Relaxed surfaces of Y6N5 (C2/m)

Miller indices refer to the conventional cell with roughly a = 6.1 Å, b = 10.5 Å, c = 6.1 Å, beta = 109.7°. A slab's termination, or an adsorbate's site, needn't be the most stable one. Unless it was free, the lattice is the bulk crystal's, which may come from another functional.

A (131) slab (25 N and 30 Y atoms), relaxed in r2SCAN:
55
Lattice="7.7733 0 0 3.1241 9.351 0 0 0 25.2929" pbc="T T F"
Y 5.487 0.797 7.652
N 7.746 0.017 7.827
N 3.146 1.546 7.835
Y 8.517 2.321 7.837
N 6.215 3.092 7.831
Y 3.873 3.757 7.81
N 9.295 4.674 7.844
Y 7.107 5.394 7.773
Y 10.019 7.095 7.801
N 7.812 7.821 7.82
Y 5.539 8.697 7.808
N 3.898 3.888 10.14
Y 1.594 4.686 10.131
N 7.006 5.453 10.137
N 10.117 7.023 10.133
N 5.457 8.581 10.144
Y 3.047 1.605 10.238
N 0.787 2.331 10.166
Y 6.266 3.204 10.207
Y 7.756 7.699 10.203
Y 3.191 9.314 10.174
Y 4.65 6.218 10.255
N 0 0 12.646
Y 3.973 3.848 12.627
N 4.679 6.226 12.619
Y 2.386 7.123 12.639
N 7.789 7.787 12.641
Y 5.485 8.584 12.556
Y 5.412 0.767 12.737
N 3.108 1.564 12.652
Y 8.512 2.228 12.654
N 6.219 3.125 12.674
Y 6.924 5.503 12.666
Y 6.247 3.133 15.038
Y 7.707 0.037 15.119
N 5.44 0.77 15.149
Y 3.141 1.652 15.09
Y 4.631 6.147 15.086
N 10.111 7.02 15.127
Y 7.85 7.746 15.055
N 0.78 2.328 15.16
N 3.891 3.898 15.155
Y 9.304 4.665 15.162
N 6.999 5.463 15.153
N 1.603 4.677 17.449
Y 5.358 0.654 17.485
N 3.085 1.53 17.473
Y 0.878 2.256 17.492
Y 3.79 3.957 17.52
Y 7.025 5.594 17.483
N 4.683 6.259 17.462
Y 2.381 7.03 17.455
N 7.751 7.805 17.458
N 3.152 9.334 17.466
Y 5.41 8.554 17.641

A (10-1) slab (25 N and 30 Y atoms), relaxed in r2SCAN:
55
Lattice="6.9493 0 0 0 10.4292 0 0 0 25.3797" pbc="T T F"
Y 3.457 0 7.677
Y 3.529 3.377 7.846
Y 6.875 3.394 7.807
Y 6.875 7.036 7.807
Y 3.529 7.052 7.846
Y 0.014 0 7.894
N 1.765 1.714 7.857
N 5.2 1.755 7.855
N 5.243 5.215 7.869
N 1.765 8.715 7.857
N 5.2 8.674 7.855
Y 5.212 5.215 10.139
N 6.947 0 10.206
Y 1.697 1.802 10.213
N 3.471 3.466 10.181
N 6.948 3.457 10.174
N 3.471 6.963 10.181
N 6.948 6.972 10.174
Y 1.697 8.627 10.213
Y 5.251 1.793 10.268
Y 1.735 5.215 10.329
Y 5.251 8.637 10.268
Y 0.003 0 12.579
N 5.213 1.745 12.69
N 1.738 1.755 12.69
Y 0.05 3.402 12.714
Y 3.426 3.402 12.666
N 1.738 5.215 12.69
Y 0.05 7.027 12.714
Y 3.426 7.027 12.666
N 1.738 8.674 12.69
N 5.213 8.685 12.69
Y 3.473 0 12.8
Y 5.174 1.793 15.112
Y 1.741 5.215 15.05
Y 5.174 8.637 15.112
N 3.478 0 15.174
Y 1.78 1.802 15.166
N 0.005 3.466 15.199
N 3.477 3.457 15.206
Y 5.213 5.215 15.241
N 0.005 6.963 15.199
N 3.477 6.972 15.206
Y 1.78 8.627 15.166
Y 3.462 0 17.486
N 1.711 1.714 17.523
N 5.225 1.755 17.524
Y 6.897 3.377 17.534
N 5.182 5.215 17.51
Y 6.897 7.052 17.534
N 1.711 8.715 17.523
N 5.225 8.674 17.524
Y 3.55 3.394 17.573
Y 3.55 7.036 17.573
Y 0.019 0 17.703

A (021) slab (15 N and 18 Y atoms), relaxed in r2SCAN:
33
Lattice="6.0319 0 0 0.9889 7.7101 0 0 0 26.1004" pbc="T T F"
Y 2.691 2.624 7.752
N 1.818 0.641 8.224
Y 1.967 6.211 8.348
N 1.019 3.702 8.702
Y 5.925 1.578 8.876
N 6.133 7.014 9.326
Y 5.141 4.809 9.512
N 3.949 2.597 9.726
Y 3.137 0.313 10.103
N 3.013 5.887 10.431
Y 2.056 3.739 10.79
Y 0.951 6.861 11.513
N 6.013 4.698 11.745
Y 4.942 2.537 12.134
N 4.02 0.273 12.406
Y 3.973 5.787 12.645
N 3.016 3.527 13.05
Y 2.059 1.267 13.456
N 2.012 6.781 13.695
Y 1.089 4.516 13.966
N 6.051 2.355 14.356
Y 5.081 0.193 14.588
Y 3.976 3.315 15.31
N 3.018 1.167 15.669
Y 2.895 6.74 15.998
N 2.083 4.457 16.375
Y 0.891 2.245 16.588
N 5.931 0.04 16.775
Y 6.139 5.476 17.225
N 5.013 3.352 17.398
Y 4.065 0.843 17.752
N 4.214 6.413 17.876
Y 3.341 4.43 18.348
